Relaxed structures: Pna21 ZnSiN2(100) on Pn-3m Cu2O(111)

2 cells of ZnSiN2(100) on 2 of Cu2O(111), with [010] along [10-1]; the film is strained by +3.5% and −4.0% in the plane and +0.8% along its normal. The learned potential PET-MAD placed the film on the substrate, for up to three pairs of terminations. DFT then relaxed up to 6 Å on each side of the interface, with the rest of the substrate held and the rest of the film rigid, and the same atoms of each slab alone.

The interface (72 Cu, 56 N, 36 O, 28 Si and 28 Zn atoms), relaxed in r2SCAN+rVV10:
220
Lattice="5.996 0 0 0 10.3853 0 0 0 53.76" pbc="T T F"
O 3 1.224 7.407
O 0.002 6.417 7.407
Cu 1.522 0.423 8.062
Cu 4.491 0.457 8.077
Cu 2.971 2.905 8.072
Cu 1.493 5.65 8.077
Cu 4.52 5.616 8.062
Cu 5.969 8.097 8.072
Cu 0.071 2.359 8.298
Cu 3.069 7.552 8.298
O 2.999 4.689 8.562
O 0.001 9.882 8.562
O 5.981 3.45 9.849
O 2.983 8.642 9.849
Cu 3.003 4.962 10.399
Cu 5.989 5.174 10.427
Cu 0.005 10.155 10.399
Cu 2.991 10.367 10.427
Cu 1.473 2.615 10.529
Cu 4.501 2.601 10.514
Cu 1.503 7.794 10.514
Cu 4.471 7.808 10.529
O 2.986 1.71 11.036
O 5.984 6.903 11.036
O 0 0 12.233
O 2.998 5.193 12.233
Cu 0 1.731 12.845
Cu 2.998 1.731 12.845
Cu 1.499 4.327 12.845
Cu 4.497 4.327 12.845
Cu 0 6.923 12.845
Cu 2.998 6.923 12.845
Cu 1.499 9.52 12.845
Cu 4.497 9.52 12.845
O 0 3.462 13.457
O 2.998 8.654 13.457
O 2.998 1.731 14.681
O 0 6.923 14.681
Cu 1.499 0.865 15.293
Cu 4.497 0.865 15.293
Cu 0 3.462 15.293
Cu 2.998 3.462 15.293
Cu 1.499 6.058 15.293
Cu 4.497 6.058 15.293
Cu 0 8.654 15.293
Cu 2.998 8.654 15.293
O 0 0 15.905
O 2.998 5.193 15.905
O 0 3.462 17.129
O 2.998 8.654 17.129
Cu 0 0 17.741
Cu 2.998 0 17.741
Cu 1.499 2.596 17.741
Cu 4.497 2.596 17.741
Cu 0 5.193 17.741
Cu 2.998 5.193 17.741
Cu 1.499 7.789 17.741
Cu 4.497 7.789 17.741
O 2.998 1.731 18.353
O 0 6.923 18.353
O 0 0 19.577
O 2.998 5.193 19.577
Cu 0 1.731 20.189
Cu 2.998 1.731 20.189
Cu 1.499 4.327 20.189
Cu 4.497 4.327 20.189
Cu 0 6.923 20.189
Cu 2.998 6.923 20.189
Cu 1.499 9.52 20.189
Cu 4.497 9.52 20.189
O 0 3.462 20.801
O 2.998 8.654 20.801
O 2.998 1.731 22.025
O 0 6.923 22.025
Cu 1.499 0.865 22.637
Cu 4.497 0.865 22.637
Cu 0 3.462 22.637
Cu 2.998 3.462 22.637
Cu 1.499 6.058 22.637
Cu 4.497 6.058 22.637
Cu 0 8.654 22.637
Cu 2.998 8.654 22.637
O 5.992 0.001 23.175
O 3.001 5.19 23.208
O 5.957 3.433 24.468
O 3.009 8.675 24.474
Cu 0.089 0.007 24.983
Cu 2.908 5.232 25.025
Cu 5.916 5.216 25.012
Cu 3.049 0.035 25.126
Cu 1.515 7.766 25.113
Cu 4.503 7.797 25.109
Cu 1.448 2.541 25.189
Cu 4.475 2.556 25.158
O 5.987 6.923 25.756
O 2.985 1.733 25.885
O 2.71 5.304 26.828
O 0.273 10.376 26.772
Cu 1.157 4.349 27.101
Cu 1.721 9.328 27.213
Cu 4.783 9.46 27.26
Cu 4.098 4.282 27.382
Cu 0.065 1.747 27.507
Cu 0.145 6.85 27.64
Cu 2.943 7.007 27.632
Cu 3.027 1.366 27.73
O 5.67 3.561 27.853
O 3.303 8.826 28.172
N 0.245 1.175 29.482
N 0.236 6.43 29.454
N 3.001 0.859 29.598
Zn 0.145 4.439 29.598
N 2.99 6.097 29.726
Si 3.12 9.499 29.714
Zn 0.135 9.645 29.662
Si 3.156 4.411 29.778
N 1.802 3.475 30.219
Si 1.615 1.695 30.312
N 1.745 8.687 30.333
Zn 4.641 1.753 30.401
Si 1.598 6.92 30.363
Zn 4.631 6.958 30.443
N 4.515 3.809 30.624
N 4.487 9 30.624
N 1.555 1.247 32.037
N 1.509 6.418 32.055
Zn 1.651 4.362 32.182
Zn 1.643 9.566 32.202
N 4.804 0.896 32.332
Si 4.666 4.341 32.287
N 4.79 6.09 32.343
Si 4.655 9.533 32.283
N 0.029 3.492 32.941
Si 0.173 1.726 33.004
Si 0.149 6.926 33.022
N 0.01 8.687 32.955
Zn 3.174 1.761 33.103
Zn 3.149 6.952 33.101
N 3.297 3.826 33.224
N 3.289 9.018 33.227
N 0.297 1.228 34.688
N 0.297 6.421 34.688
Zn 0.158 4.352 34.805
Zn 0.158 9.545 34.805
Si 3.154 4.338 34.889
Si 3.154 9.53 34.889
N 3.015 0.908 34.965
N 3.015 6.1 34.965
N 1.803 3.499 35.576
N 1.803 8.692 35.576
Si 1.659 1.74 35.654
Zn 4.651 1.759 35.743
Si 1.659 6.933 35.654
Zn 4.651 6.952 35.743
N 4.513 3.833 35.859
N 4.513 9.026 35.859
N 1.515 1.236 37.32
N 1.515 6.429 37.32
Zn 1.654 4.357 37.436
Zn 1.654 9.55 37.436
Si 4.657 4.336 37.526
Si 4.657 9.529 37.526
N 4.801 0.903 37.601
N 4.801 6.096 37.601
N 0.018 3.503 38.213
N 0.018 8.696 38.213
Si 0.156 1.741 38.291
Si 0.156 6.934 38.291
Zn 3.157 1.758 38.374
Zn 3.157 6.951 38.374
N 3.296 3.826 38.491
N 3.296 9.019 38.491
N 0.297 1.228 39.956
N 0.297 6.421 39.956
Zn 0.158 4.352 40.073
Zn 0.158 9.545 40.073
N 3.015 0.908 40.233
Si 3.154 4.338 40.157
N 3.015 6.1 40.233
Si 3.154 9.53 40.157
N 1.803 3.499 40.844
N 1.803 8.692 40.844
Si 1.659 1.74 40.922
Si 1.659 6.933 40.922
Zn 4.651 1.759 41.011
Zn 4.651 6.952 41.011
N 4.513 3.833 41.128
N 4.513 9.026 41.128
N 1.522 1.225 42.594
N 1.522 6.417 42.594
Zn 1.651 4.345 42.724
Zn 1.651 9.537 42.724
Si 4.654 4.319 42.804
Si 4.654 9.512 42.804
N 4.796 0.896 42.864
N 4.796 6.088 42.864
Si 0.142 1.752 43.515
N 0.015 3.487 43.461
Si 0.142 6.944 43.515
N 0.015 8.679 43.461
Zn 3.188 1.799 43.564
Zn 3.188 6.992 43.564
N 3.28 3.854 43.761
N 3.28 9.046 43.761
N 0.295 1.201 45.208
N 0.295 6.394 45.208
Si 3.238 4.295 45.517
Zn 0.153 4.366 45.493
Si 3.238 9.488 45.517
Zn 0.153 9.559 45.493
N 3.067 0.889 45.608
N 3.067 6.082 45.608
Si 1.727 1.869 45.803
Si 1.727 7.062 45.803
Zn 4.66 1.956 46.137
N 1.808 3.486 46.052
Zn 4.66 7.149 46.137
N 1.808 8.678 46.052
N 4.572 3.81 46.384
N 4.572 9.002 46.384

The strained slab of Pna21 ZnSiN2(100) alone (56 N, 28 Si and 28 Zn atoms), relaxed in r2SCAN+rVV10:
112
Lattice="5.996 0 0 0 10.3853 0 0 0 30.24" pbc="T T F"
N 0.219 1.197 6.639
N 0.219 6.389 6.638
Zn 0.135 4.528 6.881
Zn 0.135 9.721 6.881
N 2.988 0.869 6.959
N 2.988 6.061 6.959
Si 3.069 4.444 7.202
Si 3.069 9.637 7.202
N 1.732 3.464 7.407
N 1.732 8.657 7.407
Si 1.56 1.683 7.495
Zn 4.64 1.756 7.537
Si 1.56 6.876 7.495
Zn 4.64 6.949 7.537
N 4.497 3.787 7.817
N 4.497 8.979 7.817
N 1.519 1.256 9.259
N 1.519 6.449 9.259
Si 4.659 4.345 9.503
Zn 1.615 4.4 9.456
Si 4.659 9.537 9.503
Zn 1.615 9.593 9.456
N 4.787 0.886 9.559
N 4.787 6.079 9.559
Si 0.147 1.723 10.218
N 0.009 3.491 10.158
Si 0.147 6.916 10.218
N 0.009 8.683 10.158
Zn 3.15 1.754 10.294
Zn 3.15 6.947 10.294
N 3.281 3.823 10.428
N 3.281 9.016 10.428
N 0.287 1.23 11.898
N 0.287 6.422 11.898
Zn 0.148 4.353 12.015
Zn 0.148 9.546 12.015
Si 3.144 4.339 12.099
Si 3.144 9.531 12.099
N 3.005 0.909 12.175
N 3.005 6.102 12.175
N 1.793 3.5 12.786
N 1.793 8.693 12.786
Si 1.649 1.742 12.864
Si 1.649 6.934 12.864
Zn 4.64 1.76 12.953
Zn 4.64 6.953 12.953
N 4.503 3.834 13.069
N 4.503 9.027 13.069
N 1.504 1.237 14.53
N 1.504 6.43 14.53
Zn 1.644 4.358 14.646
Zn 1.644 9.551 14.646
Si 4.647 4.337 14.736
Si 4.647 9.53 14.736
N 4.791 0.904 14.811
N 4.791 6.097 14.811
N 0.008 3.504 15.423
N 0.008 8.697 15.423
Si 0.146 1.742 15.501
Si 0.146 6.935 15.501
Zn 3.147 1.759 15.584
Zn 3.147 6.952 15.584
N 3.286 3.827 15.701
N 3.286 9.02 15.701
N 0.287 1.23 17.166
N 0.287 6.422 17.166
Zn 0.148 4.353 17.283
Zn 0.148 9.546 17.283
N 3.005 0.909 17.443
Si 3.144 4.339 17.367
N 3.005 6.102 17.443
Si 3.144 9.531 17.367
Si 1.649 1.742 18.132
N 1.793 3.5 18.054
Si 1.649 6.934 18.132
N 1.793 8.693 18.054
Zn 4.64 1.76 18.221
Zn 4.64 6.953 18.221
N 4.503 3.834 18.338
N 4.503 9.027 18.338
N 1.511 1.226 19.804
N 1.511 6.418 19.804
Zn 1.641 4.346 19.933
Zn 1.641 9.539 19.933
Si 4.644 4.32 20.014
Si 4.644 9.513 20.014
N 4.785 0.897 20.074
N 4.785 6.089 20.074
Si 0.132 1.753 20.725
N 0.005 3.488 20.672
Si 0.132 6.946 20.725
N 0.005 8.68 20.672
Zn 3.177 1.8 20.774
Zn 3.177 6.993 20.774
N 3.27 3.855 20.971
N 3.27 9.047 20.971
N 0.285 1.202 22.418
N 0.285 6.395 22.418
Si 3.228 4.296 22.727
Zn 0.142 4.367 22.703
Si 3.228 9.489 22.727
Zn 0.142 9.56 22.703
N 3.056 0.891 22.818
N 3.056 6.083 22.818
Si 1.717 1.871 23.013
Si 1.717 7.063 23.013
Zn 4.649 1.957 23.347
N 1.798 3.487 23.262
Zn 4.649 7.15 23.347
N 1.798 8.679 23.262
N 4.561 3.811 23.594
N 4.561 9.004 23.594
